Relaxed surfaces of Zr4SiGe3 (Pmm2)

Miller indices refer to the conventional cell with roughly a = 3.8 Å, b = 3.8 Å, c = 10.1 Å. A slab's termination, or an adsorbate's site, needn't be the most stable one. Unless it was free, the lattice is the bulk crystal's, which may come from another functional.

A (001) slab (3 Ge, 1 Si and 4 Zr atoms), relaxed in RPBE with the first 4 atoms held:
8
Lattice="3.8443 0 0 0 3.8761 0 0 0 23.3977" pbc="T T F"
Ge 1.922 0 6.209
Zr 0 1.938 6.779
Zr 1.922 0 9.014
Ge 0 1.938 9.604
Si 0 0 11.369
Zr 1.922 1.938 11.873
Zr 0 0 14.117
Ge 1.922 1.938 14.681

A (001) slab with N added as an adsorbate (6 Ge, 1 N, 2 Si and 8 Zr atoms), relaxed in RPBE with the first 8 atoms held:
17
Lattice="3.8443 3.8761 0 -3.8443 3.8761 0 0 0 23.3977" pbc="T T F"
Ge -1.922 1.938 6.218
Ge 1.922 1.938 6.218
Zr 0 0 6.814
Zr 0 3.876 6.814
Zr -1.922 1.938 9.009
Zr 1.922 1.938 9.009
Si 0 0 9.587
Si 0 3.876 9.587
Ge -0.009 1.96 11.384
Ge 0.004 5.836 11.382
Zr -1.925 3.897 11.823
Zr 1.919 3.897 11.85
Zr -0.238 2.039 14.246
Zr 0.237 5.914 14.244
Ge 1.922 3.678 14.615
Ge -1.924 4.241 14.702
N -1.924 2.385 15.405

A (001) slab with N added as an adsorbate (6 Ge, 1 N, 2 Si and 8 Zr atoms), relaxed in RPBE with the first 8 atoms held:
17
Lattice="3.8443 3.8761 0 -3.8443 3.8761 0 0 0 23.3977" pbc="T T F"
Ge -1.922 1.938 6.218
Ge 1.922 1.938 6.218
Zr 0 0 6.814
Zr 0 3.876 6.814
Zr -1.922 1.938 9.009
Zr 1.922 1.938 9.009
Si 0 0 9.587
Si 0 3.876 9.587
Ge 0 1.922 11.364
Ge 0 5.83 11.364
Zr -1.898 3.876 11.851
Zr 1.898 3.876 11.851
Zr 0 2.097 14.203
Zr 0 5.655 14.203
Ge -2.074 3.876 14.737
Ge 2.074 3.876 14.737
N 0 3.876 15.347

A (001) slab with N added as an adsorbate (6 Ge, 1 N, 2 Si and 8 Zr atoms), relaxed in RPBE with the first 8 atoms held:
17
Lattice="3.8443 3.8761 0 -3.8443 3.8761 0 0 0 23.3977" pbc="T T F"
Ge -1.922 3.876 6.209
Ge 1.922 3.876 6.209
Zr 0 1.938 6.779
Zr 0 5.814 6.779
Zr -1.922 3.876 9.014
Zr 1.922 3.876 9.014
Ge 0 1.938 9.604
Ge 0 5.814 9.604
Si 0 0.011 11.379
Si 0 3.867 11.379
Zr -1.903 5.815 11.865
Zr 1.903 5.815 11.864
Zr 0 4.016 14.162
Zr 0 7.612 14.162
Ge -1.784 1.938 14.749
Ge 1.784 1.938 14.751
N -0.002 5.813 15.302

A (001) slab (6 Ge, 2 Si and 8 Zr atoms), relaxed in RPBE with the first 8 atoms held:
16
Lattice="3.8443 3.8761 0 -3.8443 3.8761 0 0 0 23.3977" pbc="T T F"
Ge -1.922 1.938 6.218
Ge 1.922 1.938 6.218
Zr 0 0 6.814
Zr 0 3.876 6.814
Zr -1.922 1.938 9.009
Zr 1.922 1.938 9.009
Si 0 0 9.587
Si 0 3.876 9.587
Ge 0 1.944 11.35
Ge 0 5.82 11.35
Zr -1.922 3.882 11.86
Zr 1.922 3.882 11.86
Zr 0 1.948 14.142
Zr 0 5.824 14.142
Ge -1.922 3.886 14.666
Ge 1.922 3.886 14.666
